Relaxed surfaces of WO3 (P3)

Miller indices refer to the conventional cell with roughly a = 12.4 Å, c = 7.5 Å. A slab's termination, or an adsorbate's site, needn't be the most stable one. Unless it was free, the lattice is the bulk crystal's, which may come from another functional.

A (11-20) slab (108 O and 36 W atoms), relaxed in r2SCAN with the first 74 atoms held:
144
Lattice="7.3873 0 0 0 21.5577 0 0 0 29.7282" pbc="T T F"
O 1.694 0.023 11.693
O 5.719 21.534 11.693
O 2.103 3.924 11.845
O 5.306 17.632 11.846
O 5.326 3.912 11.872
O 2.092 17.646 11.872
O 3.703 1.731 12.05
W 1.9 2.165 11.986
W 5.502 19.391 11.988
O 0.047 10.8 12.09
O 3.71 19.827 12.058
W 2.003 10.521 12.504
W 5.675 11.036 12.456
O 1.694 6.529 12.792
O 5.719 6.553 12.832
O 1.694 15.006 12.831
O 5.719 15.029 12.79
O 3.744 10.758 12.951
O 5.841 2.115 13.593
O 5.841 9.382 13.639
O 1.597 12.171 13.633
O 1.583 19.448 13.598
O 1.597 2.135 13.747
O 1.583 9.245 13.686
O 5.841 12.314 13.692
O 5.841 19.42 13.74
O 3.71 7.722 14.128
O 3.703 13.843 14.132
W 1.81 7.329 14.381
W 5.588 14.229 14.378
W 5.502 7.879 14.54
W 1.9 13.681 14.539
O 7.369 7.457 14.727
O 0.044 14.093 14.72
O 2.218 0.026 15.09
O 5.248 21.528 15.087
W 5.675 1.683 15.318
O 3.744 2.251 15.312
O 3.744 19.328 15.275
W 2.003 19.833 15.294
O 2.092 6.039 15.557
O 5.306 6.069 15.558
O 2.103 15.489 15.56
O 5.326 15.518 15.556
O 0.047 1.484 15.706
W 2.003 1.983 15.741
O 0.047 20.052 15.742
W 5.675 19.617 15.764
O 5.306 8.635 16.135
O 2.092 8.652 16.109
O 2.103 12.923 16.133
O 5.326 12.906 16.11
O 5.841 3.535 16.159
O 1.597 18.031 16.158
O 1.583 3.643 16.254
O 5.841 17.908 16.253
W 5.502 5.066 17.011
W 1.9 16.491 17.013
O 5.248 1.314 17.311
O 7.369 5.44 17.282
O 0.044 16.128 17.279
O 2.218 20.248 17.313
O 2.218 1.283 17.358
O 3.71 4.788 17.353
O 3.703 16.763 17.356
O 5.248 20.274 17.363
W 1.81 5.204 17.566
W 5.588 16.356 17.568
O 7.369 8.661 17.752
W 1.81 9.025 17.814
W 5.588 12.53 17.815
O 0.044 12.894 17.762
O 1.694 10.802 17.916
O 5.719 10.755 17.917
O 1.673 8.589 7.242
O 5.752 12.97 7.243
O 5.426 10.691 8.745
O 1.99 10.865 8.75
O 3.788 8.695 8.874
W 1.846 9.045 8.857
W 5.582 12.51 8.858
O 3.631 12.862 8.873
O 7.317 9.062 9.226
O 0.102 12.491 9.232
O 2.011 4.655 9.268
O 5.403 16.905 9.265
W 5.498 8.818 9.562
W 1.928 12.737 9.566
O 1.721 7.273 9.825
O 5.696 14.287 9.822
O 5.249 1.989 9.866
O 5.681 7.025 9.903
O 1.731 14.528 9.906
O 2.172 19.567 9.873
W 1.868 5.658 10.622
W 5.544 15.901 10.619
O 7.372 5.392 10.931
O 0.042 16.169 10.93
O 3.73 5.851 11.015
O 2.195 9.578 11.033
O 5.255 11.981 11.031
O 3.683 15.706 11.01
O 5.232 9.366 11.178
O 2.213 12.193 11.179
O 7.274 19.455 11.342
O 0.136 2.101 11.352
W 5.561 5.612 11.378
W 1.851 15.946 11.377
W 5.605 1.758 11.51
W 1.792 19.797 11.512
O 5.296 6.889 18.087
O 2.113 14.669 18.089
O 2.02 6.879 18.157
O 5.397 14.68 18.158
W 5.474 8.645 18.331
W 1.922 12.914 18.332
O 0.045 0.023 18.365
O 3.572 8.997 18.481
O 3.837 12.56 18.473
W 5.655 0.272 18.711
W 1.994 21.284 18.752
O 5.71 4.494 18.946
O 1.707 17.065 18.948
O 1.716 4.317 19.107
O 5.702 17.245 19.105
O 3.743 21.547 19.11
O 5.772 1.489 20.033
O 3.702 2.985 20.008
O 5.854 8.775 19.979
O 1.569 12.783 19.986
O 3.718 18.56 20.018
O 1.666 20.06 20.037
O 1.636 1.167 20.118
O 5.795 20.387 20.114
W 5.552 3.453 20.374
W 1.855 18.099 20.382
W 1.892 2.888 20.559
W 5.52 18.673 20.567
O 0.03 3.291 20.658
O 7.384 18.257 20.669
O 5.201 4.348 21.769
O 2.217 17.203 21.775
O 2.187 3.012 22.218
O 5.232 18.57 22.229

A (11-20) slab (108 O and 36 W atoms), relaxed in r2SCAN with the first 64 atoms held:
144
Lattice="7.3873 0 0 0 21.5577 0 0 0 28.1434" pbc="T T F"
W 5.502 5.066 11.59
W 1.9 16.491 11.593
O 2.218 1.283 11.938
O 5.248 1.314 11.891
O 3.71 4.788 11.933
O 7.369 5.44 11.862
O 0.044 16.128 11.859
O 3.703 16.763 11.936
O 2.218 20.248 11.893
O 5.248 20.274 11.943
W 1.81 5.204 12.146
W 5.588 16.356 12.148
O 7.369 8.661 12.332
O 0.044 12.894 12.342
W 1.81 9.025 12.394
W 5.588 12.53 12.395
O 1.694 10.802 12.496
O 5.719 10.755 12.496
O 5.306 6.853 12.649
O 2.103 14.703 12.648
O 2.092 6.867 12.675
O 5.326 14.691 12.675
W 5.502 8.612 12.791
W 1.9 12.944 12.789
O 0.047 0.021 12.893
O 3.71 9.048 12.861
O 3.703 12.51 12.853
W 5.675 0.257 13.259
W 2.003 21.3 13.307
O 1.694 4.227 13.634
O 5.719 4.25 13.593
O 1.694 17.308 13.595
O 5.719 17.332 13.635
O 3.744 21.537 13.754
O 1.597 1.392 14.436
O 1.583 8.669 14.401
O 5.841 12.893 14.396
O 5.841 20.161 14.442
O 5.841 1.536 14.495
O 5.841 8.641 14.543
O 1.583 20.024 14.489
O 1.597 12.914 14.55
O 3.703 3.064 14.935
O 3.71 18.501 14.93
W 5.588 3.45 15.181
W 1.81 18.108 15.184
W 1.9 2.902 15.342
W 5.502 18.658 15.343
O 0.044 3.314 15.523
O 7.369 18.236 15.53
O 5.248 10.749 15.89
O 2.218 10.805 15.893
O 3.744 8.549 16.078
W 2.003 9.054 16.097
W 5.675 12.462 16.121
O 3.744 13.03 16.115
O 2.103 4.71 16.363
O 5.326 4.74 16.359
O 2.092 16.818 16.36
O 5.306 16.848 16.361
O 0.047 9.273 16.545
O 0.047 12.263 16.509
W 2.003 12.761 16.544
W 5.675 8.838 16.567
O 1.703 6.514 7.512
O 5.711 15.05 7.512
O 5.711 2.307 8.089
O 5.675 9.379 8.095
O 1.742 12.179 8.095
O 1.723 19.251 8.087
O 3.712 7.714 8.788
O 3.704 13.843 8.787
W 1.875 7.234 9.04
W 5.541 14.325 9.036
O 0.004 7.668 9.216
W 5.525 8.107 9.208
W 1.89 13.451 9.207
O 0.025 13.89 9.21
O 2.068 0.028 9.523
O 5.354 21.529 9.522
W 5.568 1.768 9.684
O 3.61 2.158 9.705
O 3.816 19.402 9.708
W 1.87 19.787 9.682
O 0.09 1.622 9.972
O 7.338 19.93 9.966
O 2.057 5.901 10.149
O 5.372 6.126 10.164
O 2.04 15.433 10.165
O 5.358 15.653 10.15
W 1.909 1.902 10.359
W 5.527 19.654 10.356
O 5.771 3.535 10.699
O 2.064 8.719 10.656
O 5.357 12.837 10.655
O 1.652 18.027 10.702
O 5.302 8.915 10.755
O 2.11 12.644 10.754
O 1.595 3.589 10.877
O 5.819 17.963 10.872
O 5.324 2.032 16.844
O 2.093 19.527 16.843
O 2.066 2.181 16.937
O 1.624 7.205 16.943
O 5.824 14.356 16.942
O 5.345 19.379 16.938
O 5.774 7.143 17.155
O 1.669 14.419 17.155
W 1.876 5.638 17.789
W 5.546 15.919 17.785
O 2.169 9.282 18.162
O 5.335 9.544 18.181
O 2.141 12.02 18.164
O 5.282 12.283 18.171
O 0.083 5.472 18.257
O 7.342 16.096 18.254
O 3.605 5.925 18.358
O 3.822 15.628 18.358
W 5.524 1.749 18.539
W 5.551 5.562 18.484
W 1.868 15.999 18.483
W 1.896 19.81 18.538
O 1.791 0.051 18.726
O 5.63 21.508 18.726
O 7.329 2.039 18.857
O 5.415 3.812 18.937
O 2.012 17.749 18.935
O 0.092 19.52 18.857
O 1.984 3.907 18.955
O 5.437 17.651 18.954
O 3.786 1.824 19.197
W 1.869 2.11 19.205
W 5.551 19.447 19.204
O 3.635 19.738 19.196
O 0.033 10.79 19.437
W 1.907 10.337 19.537
W 5.538 11.22 19.542
O 3.718 10.781 19.947
O 5.652 6.374 19.962
O 1.77 15.188 19.961
O 1.715 9.264 20.84
O 1.704 1.983 20.879
O 5.724 12.278 20.858
O 5.716 19.574 20.879

A (10-10) slab (54 O and 18 W atoms), relaxed in r2SCAN with the first 40 atoms held:
72
Lattice="7.3873 0 0 0 12.4463 0 0 0 28.4732" pbc="T T F"
O 3.744 7.535 12.006
O 2.092 0.478 12.109
O 5.306 0.452 12.093
O 5.841 9.07 12.098
O 1.583 9.212 12.127
W 5.502 10.823 12.07
O 7.369 11.281 12.119
W 5.675 7.046 12.296
W 2.003 7.517 12.512
O 3.71 10.752 12.506
W 1.81 11.219 12.482
O 1.583 2.902 12.703
O 0.047 7.068 12.731
O 5.841 2.948 12.84
O 2.218 5.497 12.927
O 5.248 5.448 12.952
W 2.003 4.083 13.978
O 3.744 3.636 14.215
O 5.248 7.723 14.207
O 5.719 11.117 14.213
O 0.047 4.497 14.258
O 2.218 7.72 14.263
O 1.694 11.117 14.259
W 5.675 4.131 14.494
O 2.218 5.452 15.52
O 1.597 2.954 15.628
O 5.248 5.499 15.55
O 0.047 7.105 15.721
O 5.841 2.895 15.772
W 5.675 7.492 15.92
O 3.703 10.76 15.968
W 5.588 11.218 15.987
W 2.003 7.07 16.219
O 2.103 0.454 16.381
O 5.326 0.478 16.363
O 1.597 9.063 16.372
O 5.841 9.217 16.351
W 1.9 10.824 16.401
O 0.044 11.271 16.352
O 3.744 7.498 16.488
O 5.239 5.22 7.738
O 2.138 6.035 7.949
O 2.105 0.818 9.448
W 5.526 5.02 9.386
O 0.007 5.169 9.4
W 1.892 5.468 9.518
O 5.597 3.234 9.787
O 1.792 3.511 9.775
O 3.717 5.194 10.009
O 5.325 10.983 10.385
O 5.763 6.648 10.532
O 1.645 6.876 10.634
W 1.863 1.944 10.688
O 7.346 1.711 10.878
O 3.717 2.268 11.131
W 5.554 2.039 11.381
W 1.875 2.044 17.092
O 3.701 2.263 17.343
O 0.073 1.717 17.592
W 5.567 1.943 17.787
O 5.783 6.877 17.838
O 1.662 6.642 17.949
O 2.083 10.984 18.086
O 3.691 5.19 18.469
O 1.815 3.233 18.687
O 5.621 3.513 18.692
O 5.319 0.818 19.027
W 5.506 5.473 18.953
W 1.87 5.019 19.096
O 0.01 5.165 19.087
O 5.264 6.047 20.52
O 2.167 5.221 20.742
